Relaxed surfaces of Fe3Ga (Pm-3m)

Miller indices refer to the conventional cell with roughly a = 3.7 Å. A slab's termination, or an adsorbate's site, needn't be the most stable one. Unless it was free, the lattice is the bulk crystal's, which may come from another functional.

A (111) slab (15 Fe and 5 Ga atoms, net moment 38.3 μB), relaxed in r2SCAN:
20
Lattice="5.1499 0 0 2.5749 4.4599 0 0 0 22.5497" pbc="T T F"
Ga 5.15 2.973 6.793
Fe 1.261 0.728 7.128
Fe 3.889 0.728 7.128
Fe 2.575 3.004 7.128
Ga 2.575 1.487 9.192
Fe 5.15 1.497 9.155
Fe 3.872 3.711 9.155
Fe 6.428 3.711 9.155
Ga 0 0 11.275
Fe 2.575 0 11.275
Fe 1.287 2.23 11.275
Fe 3.862 2.23 11.275
Fe 1.297 0.749 13.395
Fe 3.853 0.749 13.395
Fe 2.575 2.963 13.395
Ga 5.15 2.973 13.357
Fe 5.15 1.456 15.422
Fe 3.836 3.732 15.422
Fe 6.464 3.732 15.422
Ga 2.575 1.487 15.756

A (100) slab (9 Fe and 3 Ga atoms, net moment 23.1 μB), relaxed in r2SCAN with the first 4 atoms held:
12
Lattice="3.6415 0 0 0 3.6415 0 0 0 23.2438" pbc="T T F"
Ga 0 0 10.712
Fe 1.821 1.821 10.712
Fe 1.821 0 12.532
Fe 0 1.821 12.532
Ga 0 0 6.975
Fe 1.821 1.821 7.134
Fe 1.821 0 8.889
Fe 0 1.821 8.889
Ga 0 0 14.343
Fe 1.821 1.821 14.35
Fe 1.821 0 16.157
Fe 0 1.821 16.157

A (110) slab (24 Fe and 8 Ga atoms, net moment 61.9 μB), relaxed in r2SCAN:
32
Lattice="5.1499 0 0 0 7.283 0 0 0 24.4398" pbc="T T F"
Fe 1.29 5.462 7.257
Fe 3.86 5.462 7.257
Ga 0 0.156 8.181
Ga 0 3.486 8.181
Fe 2.575 0.041 8.416
Fe 2.575 3.6 8.416
Fe 1.272 1.821 9.625
Fe 3.878 1.821 9.625
Fe 1.282 5.462 9.654
Fe 3.868 5.462 9.654
Fe 0 0.012 10.89
Ga 2.575 0.011 10.95
Fe 0 3.629 10.89
Ga 2.575 3.631 10.95
Fe 1.286 1.821 12.225
Fe 3.864 1.821 12.225
Fe 1.289 5.462 12.215
Fe 3.861 5.462 12.215
Ga 0 3.652 13.49
Fe 2.575 3.654 13.55
Ga 0 7.272 13.49
Fe 2.575 7.271 13.55
Fe 1.293 1.821 14.786
Fe 3.857 1.821 14.786
Fe 1.303 5.462 14.815
Fe 3.847 5.462 14.815
Fe 0 3.683 16.024
Fe 0 7.242 16.024
Ga 2.575 3.797 16.259
Ga 2.575 7.127 16.259
Fe 1.285 1.821 17.183
Fe 3.865 1.821 17.183

A (221) slab (54 Fe and 18 Ga atoms, net moment 138 μB), relaxed in r2SCAN:
72
Lattice="5.1499 0 0 0 15.4496 0 0 0 25.0645" pbc="T T F"
Fe 1.276 1.178 7.201
Fe 3.874 1.178 7.201
Ga 2.575 14.427 7.42
Ga 0 6.866 7.622
Fe 0 14.543 7.727
Fe 2.575 6.945 7.764
Fe 1.266 4.787 8.345
Fe 3.884 4.787 8.345
Fe 1.306 12.424 8.378
Fe 3.844 12.424 8.378
Ga 0 10.258 8.634
Ga 2.575 2.653 8.762
Fe 0 2.618 8.859
Fe 2.575 10.278 8.902
Fe 1.266 8.172 9.436
Fe 3.884 8.172 9.436
Fe 1.304 0.426 9.481
Fe 3.846 0.426 9.481
Fe 0 6.061 10.148
Ga 0 13.745 10.148
Fe 2.575 13.744 10.106
Ga 2.575 6.057 10.151
Fe 1.291 3.875 10.688
Fe 3.858 3.875 10.688
Fe 1.288 11.552 10.694
Fe 3.862 11.552 10.694
Ga 0 1.717 11.293
Fe 2.575 1.729 11.279
Fe 0 9.411 11.263
Ga 2.575 9.405 11.302
Fe 1.287 7.306 11.964
Fe 3.863 7.306 11.964
Fe 1.288 15.045 11.956
Fe 3.862 15.045 11.956
Ga 0 5.15 12.532
Fe 2.575 5.15 12.532
Fe 0 12.875 12.532
Ga 2.575 12.875 12.532
Fe 1.287 2.993 13.101
Fe 3.863 2.993 13.101
Fe 1.288 10.704 13.109
Fe 3.862 10.704 13.109
Fe 0 0.888 13.802
Ga 2.575 0.895 13.762
Ga 0 8.583 13.772
Fe 2.575 8.571 13.785
Fe 1.291 6.425 14.376
Fe 3.858 6.425 14.376
Fe 1.288 14.197 14.37
Fe 3.862 14.197 14.37
Fe 0 4.239 14.917
Ga 2.575 4.242 14.913
Ga 0 12.005 14.916
Fe 2.575 12.005 14.959
Fe 1.266 2.128 15.629
Fe 3.884 2.128 15.629
Fe 1.304 9.874 15.583
Fe 3.846 9.874 15.583
Fe 2.575 0.022 16.163
Fe 0 7.682 16.205
Ga 2.575 7.647 16.303
Ga 0 0.042 16.43
Fe 1.266 5.512 16.719
Fe 3.884 5.512 16.719
Fe 1.306 13.325 16.686
Fe 3.844 13.325 16.686
Fe 2.575 3.355 17.301
Fe 0 11.207 17.338
Ga 0 3.434 17.443
Ga 2.575 11.322 17.644
Fe 1.276 9.122 17.863
Fe 3.874 9.122 17.863
